Relaxed structures from a DFT study of the aqueous equilibrium [MoO2(H2PO4)2(H2O)2] ⇌ [MoO2(H2PO4)2(OH)(H2O)]⁻ + H⁺; ligand, in any protonation state: phosphate

They can include metastable forms and fragments. Learned potentials proposed many of the starting structures.

A dissolved species (8 H, 1 Mo, 12 O and 2 P atoms, singlet), relaxed in B3LYP-D4 in a continuum of water:
23
pbc="F F F"
Mo 1.543 0.361 -0.116
O 1.032 0.901 -1.933
P 0.012 0.677 -3.08
O -0.211 -0.883 -3.219
O 0.37 1.271 -4.378
O -1.307 1.283 -2.413
O 1.135 -0.112 1.757
P 0.14 -0.945 2.6
O -1.118 0.034 2.629
O 0.719 -1.02 4.067
O -0.151 -2.306 2.107
O 2.642 1.601 0.205
O 2.504 -0.975 -0.502
O -0.286 -1.195 -0.506
O -0.35 1.615 0.28
H -0.296 -1.323 -2.339
H -2.099 1.306 -2.979
H -1.936 -0.337 3.007
H 0.9 -0.167 4.501
H -1.171 -0.818 -0.356
H -0.228 -1.95 0.118
H -0.955 1.673 -0.487
H -0.889 1.31 1.036

A dissolved species (6 H, 1 Mo, 11 O and 2 P atoms, singlet), relaxed in B3LYP-D4 in a continuum of water:
20
pbc="F F F"
Mo 0.4 1.562 0.687
O 0.501 1.986 -1.311
P -0.456 0.917 -1.897
O -1.054 0.32 -0.638
O 0.286 -0.125 -2.797
O -1.445 1.639 -2.856
O -0.017 0.192 2.003
P -0.606 -1.238 2.194
O -0.935 -1.601 3.58
O 0.558 -2.118 1.541
O -1.864 -1.364 1.252
O -0.702 2.754 1.145
O 1.903 2.162 1.169
O 1.663 -0.295 -0.253
H 0.942 -0.645 -2.284
H -1.971 1.09 -3.469
H 0.409 -3.081 1.534
H -1.743 -0.897 0.386
H 2.621 -0.137 -0.235
H 1.51 -1.121 0.25

A dissolved species (8 H, 1 Mo, 12 O and 2 P atoms, singlet), relaxed in B3LYP-D4 in a continuum of water:
23
pbc="F F F"
Mo -0.458 -0.915 1.278
O -0.943 -1.916 -0.347
P -1.114 -1.967 -1.875
O 0.195 -1.2 -2.383
O -1.281 -3.302 -2.477
O -2.337 -0.986 -2.127
O 0.53 0.458 2.282
P 1.145 1.879 2.24
O 0.082 2.84 1.575
O 2.308 1.654 1.163
O 1.608 2.416 3.53
O -0.022 -2.239 2.229
O -2.022 -0.517 1.789
O 1.469 -0.785 0.076
O -0.788 0.996 -0.203
H 0.476 -1.401 -3.294
H -2.741 -1.051 -3.011
H -0.38 2.397 0.817
H 2.843 2.436 0.937
H 1.989 0.032 0.229
H 1.337 -0.866 -0.891
H -1.693 1.019 -0.558
H -0.203 1.02 -0.98

A dissolved species (8 H, 1 Mo, 12 O and 2 P atoms, singlet), relaxed in B3LYP-D4 in a continuum of water:
23
pbc="F F F"
Mo 1.522 -0.052 -0.448
O 0.867 0.814 -2.09
P -0.369 1.097 -2.98
O -1.162 -0.26 -3.141
O -0.089 1.705 -4.291
O -1.227 2.023 -1.995
O 1.371 -0.667 1.414
P 0.492 -1.136 2.588
O -0.625 0.009 2.649
O 1.46 -0.886 3.819
O -0.079 -2.494 2.534
O 2.929 0.862 -0.264
O 2.048 -1.507 -1.135
O -0.666 -1.12 -0.615
O 0.078 1.474 0.4
H -1.173 -0.774 -2.293
H -2.093 2.319 -2.326
H -1.48 -0.254 3.033
H 1.175 -1.3 4.654
H -1.361 -0.77 -0.031
H -0.63 -2.076 -0.443
H -0.408 1.172 1.197
H -0.581 1.822 -0.236

A dissolved species (6 H, 1 Mo, 11 O and 2 P atoms, singlet), relaxed in B3LYP-D4 in a continuum of water:
20
pbc="F F F"
Mo -0.37 -1.451 0.396
O 0.084 -1.044 2.276
P 1.368 -0.117 2.06
O 2.579 -0.476 2.806
O 1.36 -0.332 0.496
O 0.933 1.368 2.355
O -0.313 -0.929 -1.442
P 0.289 0.104 -2.467
O 1.796 0.29 -2.059
O -0.502 1.415 -2.033
O 0.136 -0.272 -3.878
O -1.151 0.905 0.631
O 0.209 -3.004 0.264
O -2.147 -1.785 0.716
H 0.124 1.596 1.834
H 1.932 0.24 -1.078
H -0.337 2.217 -2.56
H -1.097 1.365 -0.232
H -2.053 1.049 0.96
H -2.841 -1.14 0.955

A dissolved species (8 H, 1 Mo, 12 O and 2 P atoms, singlet), relaxed in B3LYP-D4 in a continuum of water:
23
pbc="F F F"
Mo 1.938 -0.516 -0.427
O 1.186 1.389 -0.77
P -0.193 2.039 -0.643
O -1.297 1.214 -1.246
O -0.461 2.391 0.879
O -0.039 3.451 -1.324
O 0.061 -0.386 1.035
P -1.143 -1.281 1.077
O -2.295 -0.722 0.186
O -0.784 -2.742 0.646
O -1.761 -1.506 2.501
O 0.4 -0.791 -2.013
O 1.713 -2.21 -0.212
O 3.226 -0.387 -1.51
O 2.81 0.031 1.153
H -0.384 1.589 1.437
H -0.869 3.935 -1.483
H -1.995 0.046 -0.41
H 0.143 -2.794 0.281
H -2.266 -0.757 2.867
H -0.351 -0.147 -1.973
H 0.005 -1.679 -2.045
H 2.357 -0.166 1.993

A dissolved species (8 H, 1 Mo, 12 O and 2 P atoms, singlet), relaxed in B3LYP-D4 in a continuum of water:
23
pbc="F F F"
Mo 0.685 0.749 1.654
O -0.666 1.302 0.237
P -0.862 1.722 -1.212
O 0.364 2.04 -1.989
O -1.676 0.49 -1.844
O -1.89 2.924 -1.121
O 0.692 -1.127 0.352
P -0.323 -2.214 0.194
O 0.262 -3.665 0.096
O -1.185 -2.06 -1.101
O -1.259 -2.323 1.444
O 2.098 1.311 -0.065
O 2.289 -0.037 2.291
O 0.881 2.278 2.351
O -0.51 -0.028 2.614
H -1.146 -1.545 2.057
H -2.011 3.438 -1.939
H -1.386 -1.124 -1.377
H 1.643 1.598 -0.899
H 0.734 -3.881 -0.729
H -1.831 0.547 -2.805
H 2.395 -0.987 2.107
H 2.701 0.592 -0.315

A dissolved species (8 H, 1 Mo, 12 O and 2 P atoms, singlet), relaxed in B3LYP-D4 in a continuum of water:
23
pbc="F F F"
Mo -0.113 1.23 -1.727
O 2.347 -0.291 0.806
P 2.03 -1.067 -0.428
O 1.174 -0.299 -1.442
O 1.323 -2.449 -0.113
O 3.292 -1.509 -1.271
O -1.514 0.568 1.8
P -1.831 -0.565 0.779
O -1.416 -0.273 -0.615
O -1.083 -1.885 1.24
O -3.374 -0.82 0.841
O 1.085 2.356 -2.149
O -0.764 0.704 -3.202
O 0.548 1.611 0.606
O -1.489 2.416 -1.154
H 1.328 1.021 0.824
H 0.501 -2.363 0.423
H 3.988 -1.97 -0.768
H -0.697 1.094 1.515
H -1.169 -2.141 2.178
H -3.76 -1.07 1.701
H 0.827 2.529 0.76
H -1.234 3.175 -0.603

A dissolved species with 12 outer waters (32 H, 1 Mo, 24 O and 2 P atoms, singlet), relaxed in B3LYP-D4 in a continuum of water:
59
pbc="F F F"
Mo 2.702 -0.617 1.338
O 1.991 1.347 0.96
P 0.803 1.99 0.256
O 0.206 1.117 -0.836
O -0.293 2.436 1.295
O 1.31 3.342 -0.352
O 0.426 -0.797 1.518
P -0.541 -1.705 0.832
O -1.105 -1.039 -0.465
O 0.154 -3.072 0.464
O -1.763 -2.151 1.685
O 2.292 -0.607 -0.794
O 2.645 -2.34 1.187
O 4.34 -0.227 1.104
O 2.567 -0.311 3.164
H -0.608 1.83 2.053
H 0.628 3.805 -0.963
H -0.617 -0.157 -0.664
H 1.134 -3.028 0.664
H -2.452 -1.413 1.908
H 1.541 -0.043 -1.086
H 2.3 -1.461 -1.352
H 1.725 -0.476 3.72
O 0.099 -4.184 -2.145
H -0.071 -3.866 -1.237
H -0.631 -3.827 -2.674
O 2.418 -2.665 -2.329
H 2.479 -2.259 -3.23
H 1.593 -3.205 -2.334
O -0.711 -3.075 4.227
H -1.213 -2.889 3.411
H -1.381 -3.304 4.889
O -0.494 4.352 -1.905
H -1.297 4.121 -1.384
H -0.448 3.654 -2.598
O 2.445 1.249 -4.226
H 2.706 1.816 -4.967
H 1.534 1.545 -3.982
O 0.463 -0.602 4.638
H 0.06 -1.498 4.535
H -0.178 0.009 4.208
O -3.342 -0.23 2.209
H -4.19 -0.415 2.641
H -3.54 0.205 1.327
O -3.576 0.792 -0.226
H -2.871 0.235 -0.599
H -3.218 1.71 -0.253
O 2.654 -1.422 -4.758
H 1.956 -1.659 -5.387
H 2.545 -0.448 -4.606
O -2.497 3.374 -0.176
H -3.087 4.014 0.251
H -1.808 3.166 0.49
O -0.06 2.02 -3.37
H -0.796 1.579 -3.82
H -0.02 1.622 -2.465
O -1.259 1.149 3.307
H -2.069 0.672 2.995
H -1.58 1.841 3.907

A dissolved species with 12 outer waters (32 H, 1 Mo, 24 O and 2 P atoms, singlet), relaxed in B3LYP-D4 in a continuum of water:
59
pbc="F F F"
Mo 1.619 -1.024 -0.399
O 0.595 0.801 -0.371
P -0.845 1.307 -0.466
O -1.681 0.522 -1.458
O -1.49 1.309 0.965
O -0.803 2.831 -0.845
O -0.395 -1.587 0.375
P -1.48 -2.54 -0.008
O -2.617 -1.805 -0.792
O -0.938 -3.69 -0.943
O -2.128 -3.261 1.199
O 0.565 -0.973 -2.28
O 1.814 -2.71 -0.659
O 3.032 -0.362 -1.124
O 1.963 -0.783 1.426
H -0.942 0.829 1.701
H -0.356 3.013 -1.762
H -2.323 -0.877 -1.101
H 0.044 -3.684 -0.998
H -2.25 -2.654 2.047
H -0.341 -0.604 -2.272
H 0.645 -1.767 -2.898
H 1.192 -0.522 2.007
O -1.343 1.282 -4.141
H -0.967 0.499 -4.572
H -1.564 0.985 -3.23
O 0.763 2.003 4.39
H 0.155 2.75 4.498
H 1.431 2.306 3.721
O 3.75 -2.067 -3.366
H 4.149 -1.544 -4.079
H 3.605 -1.429 -2.638
O -3.889 -0.038 1.55
H -3.136 0.527 1.276
H -3.992 -0.656 0.808
O -2.37 -1.66 3.133
H -3.01 -1.031 2.71
H -2.792 -1.995 3.964
O 2.828 2.317 -2.055
H 2.94 1.385 -1.771
H 3.662 2.561 -2.484
O 1.188 -2.952 -3.828
H 2.145 -2.697 -3.779
H 0.938 -2.84 -4.758
O -0.197 0.09 2.791
H 0.057 0.737 3.504
H -0.857 -0.549 3.142
O -3.439 -2.636 5.437
H -4.288 -3.088 5.305
H -3.633 -1.94 6.084
O 1.88 3.774 0.154
H 2.283 3.285 -0.599
H 0.924 3.64 0.026
O 2.642 2.609 2.513
H 2.355 3.026 1.66
H 3.345 3.186 2.848
O 0.38 3.15 -3.082
H 1.268 2.783 -2.863
H -0.091 2.462 -3.61

A dissolved species with 12 outer waters (32 H, 1 Mo, 24 O and 2 P atoms, singlet), relaxed in B3LYP-D4 in a continuum of water:
59
pbc="F F F"
Mo 1.868 -0.251 -0.491
O 1.136 -1.314 -1.944
P 0.233 -1.334 -3.218
O 0.249 -2.819 -3.698
O 0.664 -0.403 -4.29
O -1.228 -1.038 -2.685
O 1.706 0.623 1.269
P 0.893 0.592 2.594
O -0.556 1.017 2.113
O 1.437 1.717 3.514
O 0.916 -0.747 3.255
O 2.326 1.121 -1.371
O 3.322 -1.084 -0.234
O 0.805 -1.981 0.687
O -0.344 0.469 -0.477
H 0.05 -3.543 -2.973
H -1.691 -0.175 -3.021
H -1.288 1.037 2.824
H 1.159 2.697 3.22
H -0.12 -2.187 0.39
H 0.778 -1.844 1.659
H -0.968 -0.114 -0.945
H -0.702 0.646 0.426
O -1.601 -2.694 -0.369
H -2.424 -2.757 0.141
H -1.798 -2.124 -1.138
O -0.598 2.784 -1.952
H 0.053 2.701 -2.693
H -0.45 1.978 -1.409
O -0.872 -0.745 5.383
H -1.29 -1.612 5.497
H -0.205 -0.869 4.666
O 2.081 -4.218 -0.426
H 1.747 -3.451 0.091
H 2.416 -4.855 0.222
O 1.059 2.31 -4.094
H 0.924 1.335 -4.181
H 0.681 2.687 -4.902
O -1.789 3.873 3.984
H -2.522 4.273 3.492
H -2.016 2.92 4.047
O -0.212 -4.549 -1.898
H 0.628 -4.581 -1.379
H -0.828 -4.063 -1.305
O 0.727 4.234 0.083
H 0.233 3.775 -0.635
H 0.715 5.171 -0.164
O 0.683 4.002 2.831
H 0.621 4.051 1.845
H -0.247 4.02 3.174
O 3.181 -3.767 -2.987
H 2.861 -3.902 -2.07
H 2.388 -3.475 -3.465
O -2.332 1.14 -3.41
H -3.256 1.198 -3.119
H -1.848 1.837 -2.903
O -2.289 1.095 4.018
H -3.182 0.784 3.804
H -1.886 0.407 4.618

A dissolved species with 12 outer waters (32 H, 1 Mo, 24 O and 2 P atoms, singlet), relaxed in B3LYP-D4 in a continuum of water:
59
pbc="F F F"
Mo 2.193 -0.647 0.763
O 2.007 -0.091 -1.136
P 0.978 -0.174 -2.289
O 0.517 -1.679 -2.418
O 1.498 0.291 -3.608
O -0.235 0.669 -1.762
O 1.582 -0.98 2.588
P 0.449 -1.04 3.65
O -0.435 0.217 3.309
O 1.127 -0.818 5.038
O -0.312 -2.324 3.663
O 3.391 0.501 1.152
O 3.05 -2.085 0.51
O 0.317 -1.843 0.224
O 0.558 0.953 0.887
H 0.331 -2.037 -1.507
H -1.033 0.774 -2.419
H -1.423 0.221 3.614
H 1.684 0.044 5.152
H -0.599 -1.433 0.367
H 0.303 -2.731 0.689
H -0.014 0.984 0.093
H -0.021 0.834 1.673
O 2.54 1.285 5.324
H 2.54 1.789 4.465
H 2.156 1.889 5.979
O -2.076 -0.861 0.545
H -2.523 -1.403 1.23
H -2.619 -0.924 -0.276
O 0.972 2.941 -4.353
H 1.174 2.024 -4.061
H 1.604 3.499 -3.875
O -2.126 0.918 -3.431
H -1.703 0.518 -4.234
H -2.114 1.898 -3.6
O 2.564 2.574 2.944
H 2.887 1.926 2.286
H 1.654 2.76 2.666
O -1.676 3.535 -3.936
H -0.702 3.39 -4.048
H -1.76 4.099 -3.152
O -2.887 0.167 4.002
H -3.402 0.833 3.52
H -3.131 -0.704 3.601
O 0.202 -4.077 1.644
H 0.065 -3.558 2.472
H 1.067 -4.502 1.747
O -2.9 -2.257 2.804
H -3.405 -3.069 2.958
H -1.985 -2.422 3.139
O -3.467 -0.934 -1.835
H -4.415 -0.746 -1.766
H -3.107 -0.232 -2.421
O -0.603 -0.041 -5.491
H -0.7 -0.978 -5.72
H 0.22 0.007 -4.96
O 4.196 0.987 -3.856
H 3.25 0.735 -3.791
H 4.296 1.326 -4.757

A dissolved species (7 H, 1 Mo, 12 O and 2 P atoms, charge -1, singlet), relaxed in B3LYP-D4 in a continuum of water:
22
pbc="F F F"
Mo 0.9 -0.677 -1.375
O 1.187 1.314 -0.843
P 0.521 2.424 -0.009
O 0.359 1.892 1.481
O -0.958 2.614 -0.583
O 1.235 3.719 -0.007
O -0.958 -0.208 -0.514
P -1.731 -0.722 0.711
O -1.551 0.113 1.932
O -1.324 -2.236 0.929
O -3.279 -0.732 0.365
O 0.386 -0.452 -2.973
O 1.667 -0.73 0.908
O 0.539 -2.325 -1.005
O 2.772 -0.756 -1.692
H -1.362 1.749 -0.802
H -0.395 1.25 1.668
H -0.628 -2.537 0.287
H -3.529 -1.295 -0.389
H 1.484 0.083 1.412
H 1.329 -1.461 1.449
H 3.336 -1.027 -0.948

A dissolved species (5 H, 1 Mo, 11 O and 2 P atoms, charge -1, singlet), relaxed in B3LYP-D4 in a continuum of water:
19
pbc="F F F"
Mo 0.993 1.075 -0.572
O 0.258 -1.006 -0.632
P -0.498 -0.836 -1.975
O -0.12 0.693 -2.194
O 0.333 -1.681 -3.038
O -1.946 -1.127 -2.028
O 1.348 0.601 1.289
P 0.828 -0.289 2.469
O 0.596 -1.726 1.852
O -0.585 0.308 2.854
O 1.715 -0.342 3.644
O 2.55 0.938 -1.214
O -1.41 1.124 0.45
O 0.696 2.746 -0.481
H -0.187 -2.004 -3.794
H 0.358 -1.684 0.883
H -1.077 0.642 2.053
H -2.09 0.544 0.064
H -1.763 2.025 0.372

A dissolved species (7 H, 1 Mo, 12 O and 2 P atoms, charge -1, singlet), relaxed in B3LYP-D4 in a continuum of water:
22
pbc="F F F"
Mo -0.249 -1.46 -0.516
O 0.514 0.417 -0.986
P 1.108 1.687 -0.352
O -0.062 2.677 -0.059
O 1.984 1.4 0.827
O 1.902 2.481 -1.486
O -1.518 -0.667 0.648
P -2.747 0.362 0.697
O -2.826 0.702 2.269
O -2.351 1.654 0.032
O -3.981 -0.326 0.225
O -0.178 -3.062 0.061
O -1.123 -1.584 -1.963
O 1.651 -1.919 -1.543
O 1.226 -1.094 1.256
H -1.01 2.244 -0.004
H 2.797 2.138 -1.653
H -3.151 -0.035 2.813
H 2.183 -1.127 -1.737
H 2.238 -2.549 -1.091
H 1.651 -0.192 1.231
H 1.942 -1.744 1.329

A dissolved species (7 H, 1 Mo, 12 O and 2 P atoms, charge -1, singlet), relaxed in B3LYP-D4 in a continuum of water:
22
pbc="F F F"
Mo 0.757 1.744 -0.503
O 1.334 -0.177 -0.635
P 2.365 -1.158 -0.035
O 2.04 -2.56 -0.734
O 2.042 -1.315 1.499
O 3.794 -0.844 -0.247
O -0.76 0.846 0.837
P -1.352 -0.5 1.172
O -2.661 -0.303 2.059
O -1.859 -1.063 -0.244
O -0.502 -1.495 1.891
O 1.753 2.174 0.808
O -0.591 3.114 -0.506
O 1.591 2.314 -1.874
O -0.738 0.72 -2.08
H 1.102 -2.818 -0.709
H 1.05 -1.4 1.705
H -3.303 0.337 1.706
H -2.153 -1.99 -0.251
H -1.26 3.016 0.192
H -1.399 1.351 -2.405
H -1.251 0.005 -1.647

A dissolved species (5 H, 1 Mo, 11 O and 2 P atoms, charge -1, singlet), relaxed in B3LYP-D4 in a continuum of water:
19
pbc="F F F"
Mo 1.613 0.354 -0.655
O 0.868 -1.374 0.197
P -0.07 -1.858 -0.966
O 0.268 -0.758 -1.993
O -1.496 -2.025 -0.543
O 0.409 -3.278 -1.494
O -0.596 1.118 -0.048
P -1.287 0.901 1.258
O -2.143 -0.393 1.31
O -2.359 1.991 1.636
O -0.246 0.895 2.442
O 3.082 -0.196 -1.293
O 2.004 0.956 0.915
O 1.353 1.865 -1.776
H 1.305 -3.287 -1.876
H -1.925 -1.084 0.573
H -2.006 2.88 1.82
H 0.689 0.929 2.1
H 0.535 2.365 -1.607

A dissolved species (5 H, 1 Mo, 11 O and 2 P atoms, charge -1, singlet), relaxed in B3LYP-D4 in a continuum of water:
19
pbc="F F F"
Mo -1.428 0.403 -0.225
O -1.105 2.084 -1.278
P -0.209 2.898 -0.241
O -0.295 1.86 0.911
O -0.622 4.293 0.012
O 1.273 2.887 -0.823
O -0.769 -0.834 1.159
P -0.002 -2.155 1.383
O -0.45 -3.178 0.256
O 1.496 -1.717 1.039
O -0.162 -2.777 2.707
O -3.002 0.652 0.34
O -1.593 -0.646 -1.555
O 1.05 0.183 -0.975
H 1.55 1.952 -0.981
H -0.482 -2.816 -0.649
H 2.171 -2.413 1.135
H 1.082 -0.24 -1.848
H 1.499 -0.437 -0.366

A dissolved species (3 H, 1 Mo, 10 O and 2 P atoms, charge -1, singlet), relaxed in B3LYP-D4 in a continuum of water:
16
pbc="F F F"
Mo -0.352 -1.602 -1.271
O 1.566 -0.046 1.099
P 1.572 0.703 -0.2
O 1.012 -0.311 -1.353
O 0.735 1.944 -0.291
O 3.081 0.947 -0.623
O -1.7 -0.779 -0.227
P -1.957 0.071 1.106
O -0.832 -0.376 2.105
O -1.687 1.555 0.675
O -3.311 -0.126 1.643
O 0.209 -3.019 -0.54
O -0.902 -2.003 -2.817
H 3.206 1.543 -1.383
H 0.126 -0.261 1.781
H -0.767 1.761 0.295

A dissolved species (5 H, 1 Mo, 11 O and 2 P atoms, charge -1, singlet), relaxed in B3LYP-D4 in a continuum of water:
19
pbc="F F F"
Mo 1.696 0.232 -0.706
O 0.711 -1.48 -0.114
P -0.331 -1.606 -1.283
O 0.144 -0.416 -2.135
O -1.746 -1.626 -0.786
O -0.026 -2.913 -2.135
O -0.349 1.211 0.139
P -1.02 0.895 1.435
O 0.049 0.568 2.547
O -2.05 -0.262 1.345
O -1.908 2.054 2.027
O 3.042 -0.41 -1.508
O 2.223 0.496 0.915
O 1.636 1.932 -1.551
H -0.549 -3.696 -1.888
H 0.964 0.508 2.159
H -1.97 -0.843 0.491
H -1.423 2.85 2.309
H 0.905 2.505 -1.259

A dissolved species with 12 outer waters (31 H, 1 Mo, 24 O and 2 P atoms, charge -1, singlet), relaxed in B3LYP-D4 in a continuum of water:
58
pbc="F F F"
Mo 0.806 1.723 0.816
O 1.908 0.06 0.7
P 2.481 -1.326 1.041
O 1.788 -2.347 0.048
O 2.03 -1.793 2.472
O 3.968 -1.361 0.969
O -0.333 0.526 2.122
P -1.216 -0.679 2.402
O -2.46 -0.178 3.224
O -1.795 -1.208 1.023
O -0.506 -1.787 3.13
O 1.616 2.511 2.083
O -0.812 2.811 0.78
O 1.503 2.377 -0.607
O -0.518 0.445 -0.744
H 1.536 -1.961 -0.864
H 1.044 -1.819 2.695
H -2.729 0.769 2.962
H -1.428 -2.122 0.713
H -1.198 2.936 -0.118
H -1.093 1.072 -1.246
H -1.12 -0.152 -0.244
O -1.666 2.626 -1.864
H -0.928 2.741 -2.515
H -2.495 2.772 -2.342
O 0.682 2.713 -3.232
H 0.882 1.858 -3.692
H 1.094 2.614 -2.346
O -0.568 5.206 2.165
H -1.457 5.59 2.166
H -0.664 4.367 1.66
O 5.155 1.025 0.247
H 6.095 0.832 0.117
H 4.756 0.161 0.503
O -0.806 -3.397 0.184
H 0.151 -3.213 0.285
H -1.017 -4.19 0.751
O 0.938 -1.337 -2.181
H 0.4 -0.64 -1.727
H 0.274 -2.024 -2.443
O -0.907 -3.322 -2.571
H -0.996 -3.441 -1.596
H -1.775 -3.009 -2.869
O -2.938 2.26 2.459
H -3.736 2.358 1.918
H -2.183 2.457 1.848
O -1.516 -5.455 1.752
H -0.843 -6.145 1.848
H -1.573 -5.018 2.642
O 1.344 0.307 -4.391
H 0.728 0.013 -5.078
H 1.237 -0.344 -3.657
O -1.628 -4.063 4.086
H -1.263 -3.198 3.772
H -2.536 -3.869 4.365
O 1.814 4.862 -4.545
H 1.08 5.312 -4.99
H 1.395 4.095 -4.085

A dissolved species with 12 outer waters (31 H, 1 Mo, 24 O and 2 P atoms, charge -1, singlet), relaxed in B3LYP-D4 in a continuum of water:
58
pbc="F F F"
Mo 0.036 1.123 0.125
O 0.923 -0.657 -0.324
P 1.811 -1.74 0.311
O 1.547 -3.056 -0.518
O 1.343 -2.008 1.796
O 3.272 -1.436 0.334
O -1.164 -0.145 1.278
P -1.999 -1.402 1.46
O -3.299 -0.99 2.244
O -2.55 -1.892 0.057
O -1.251 -2.504 2.16
O 1.085 1.5 1.423
O -1.401 2.362 0.418
O 0.725 1.918 -1.225
O -1.423 0.231 -1.474
H 0.613 -3.134 -0.892
H 0.376 -2.245 1.92
H -3.435 0.015 2.255
H -1.897 -2.393 -0.529
H -2.121 2.109 1.049
H -1.783 0.834 -2.171
H -2.155 -0.312 -1.138
O 0.424 0.89 -3.907
H -0.467 1.294 -3.955
H 0.73 1.175 -3.023
O -2.013 2.212 4.438
H -1.132 1.759 4.327
H -1.805 3.154 4.53
O 5.836 0.542 -2.24
H 5.551 -0.402 -2.148
H 6.775 0.544 -2
O -2.137 1.976 -3.416
H -2.181 2.794 -2.852
H -2.997 1.902 -3.856
O -0.202 -1.812 -3.801
H -0.845 -1.912 -4.519
H 0.023 -0.847 -3.793
O 0.335 0.901 4.132
H 0.099 -0.047 4.273
H 0.6 0.981 3.195
O 4.797 -1.969 -1.873
H 4.243 -1.828 -1.066
H 5.423 -2.668 -1.631
O -2.154 3.993 -1.62
H -1.445 4.642 -1.745
H -1.873 3.447 -0.842
O 4.167 1.22 -0.045
H 3.805 0.326 0.129
H 4.779 1.08 -0.798
O -3.379 1.626 2.23
H -2.923 1.9 3.078
H -4.227 2.094 2.211
O -0.864 -3.102 -1.554
H -1.157 -3.985 -1.828
H -0.692 -2.591 -2.398
O -0.41 -1.714 4.681
H -0.776 -2.062 3.835
H -1.163 -1.694 5.291

A dissolved species with 12 outer waters (29 H, 1 Mo, 23 O and 2 P atoms, charge -1, singlet), relaxed in B3LYP-D4 in a continuum of water:
55
pbc="F F F"
Mo 0.682 1.914 0.034
O 0.688 -0.28 -0.615
P -0.216 0.007 -1.836
O -0.45 1.558 -1.567
O 0.648 -0.143 -3.126
O -1.505 -0.753 -1.915
O 1.501 1.129 1.645
P 1.224 -0.017 2.659
O 0.911 -1.303 1.806
O -0.104 0.389 3.425
O 2.312 -0.257 3.635
O 2.125 2.344 -0.74
O -1.258 1.048 1.16
O 0.023 3.389 0.552
H 0.188 -0.299 -4.049
H 0.706 -1.106 0.848
H -0.771 0.73 2.759
H -1.595 0.127 0.972
H -2.029 1.654 0.961
O 0.085 2.427 5.441
H -0.376 2.119 6.237
H -0.057 1.719 4.782
O 2.862 1.832 5.47
H 1.933 2.133 5.565
H 2.78 1.086 4.841
O -2.736 -1.359 -4.352
H -2.352 -1.231 -3.457
H -3.399 -0.633 -4.431
O 3.872 -3.192 0.833
H 3.903 -2.948 1.793
H 3.091 -3.759 0.744
O 4.039 -2.377 3.44
H 3.406 -1.625 3.533
H 3.74 -3.037 4.083
O -3.869 0.688 -1.576
H -3.029 0.18 -1.667
H -4.496 0.062 -1.183
O -0.432 -0.504 -5.378
H -1.334 -0.864 -5.133
H 0.016 -1.216 -5.861
O -3.351 2.509 0.421
H -3.582 1.931 -0.347
H -3.068 3.35 0.031
O 3.516 -0.788 -0.484
H 3.616 -1.661 -0.034
H 2.556 -0.611 -0.482
O -4.472 0.824 -4.285
H -5.411 0.627 -4.422
H -4.358 0.862 -3.306
O 3.492 -0.631 -3.252
H 2.537 -0.441 -3.307
H 3.632 -0.745 -2.283
O -2.223 -1.414 0.666
H -2.008 -1.388 -0.293
H -1.604 -2.056 1.046

A dissolved species with 12 outer waters (29 H, 1 Mo, 23 O and 2 P atoms, charge -1, singlet), relaxed in B3LYP-D4 in a continuum of water:
55
pbc="F F F"
Mo 0.491 0.813 -0.766
O -0.261 -1.199 -1.159
P -1.299 -0.744 -2.207
O -1.026 0.819 -2.082
O -0.797 -1.209 -3.62
O -2.724 -1.122 -1.962
O 1.41 -0.001 0.743
P 1.332 -0.408 2.242
O 0.814 -1.881 2.205
O 0.214 0.502 2.895
O 2.622 -0.221 2.962
O 1.812 0.769 -1.836
O -1.323 0.652 0.814
O 0.36 2.465 -0.342
H -1.489 -1.366 -4.372
H 0.819 -2.395 3.097
H -0.542 0.633 2.237
H -1.889 -0.169 0.832
H -1.968 1.415 0.746
O 1.015 3.315 2.344
H 0.742 3.198 1.415
H 0.696 2.5 2.771
O -2.476 -1.579 -5.5
H -2.363 -2.457 -5.896
H -3.349 -1.609 -5.023
O 4.225 2.067 -0.554
H 3.459 1.646 -0.979
H 3.984 2.128 0.401
O 3.225 -1.794 -2.108
H 2.57 -2.27 -2.666
H 2.818 -0.921 -1.967
O 1.309 -3.088 -3.691
H 1.601 -3.15 -4.613
H 0.57 -2.444 -3.705
O 0.921 -3.159 4.421
H 1.672 -2.681 4.863
H 0.143 -2.996 4.977
O 3.644 2.294 2.157
H 3.425 1.393 2.477
H 2.782 2.764 2.218
O -4.625 -1.465 -3.873
H -3.998 -1.362 -3.115
H -5.083 -2.304 -3.714
O 3.057 -1.704 5.235
H 2.932 -1.141 6.014
H 2.962 -1.099 4.461
O -2.951 -1.486 0.747
H -3.827 -1.247 1.085
H -3.032 -1.444 -0.236
O -1.495 4.575 -0.455
H -1.248 5.285 0.157
H -0.735 3.959 -0.445
O -3.09 2.623 0.613
H -3.438 2.887 1.478
H -2.598 3.413 0.276
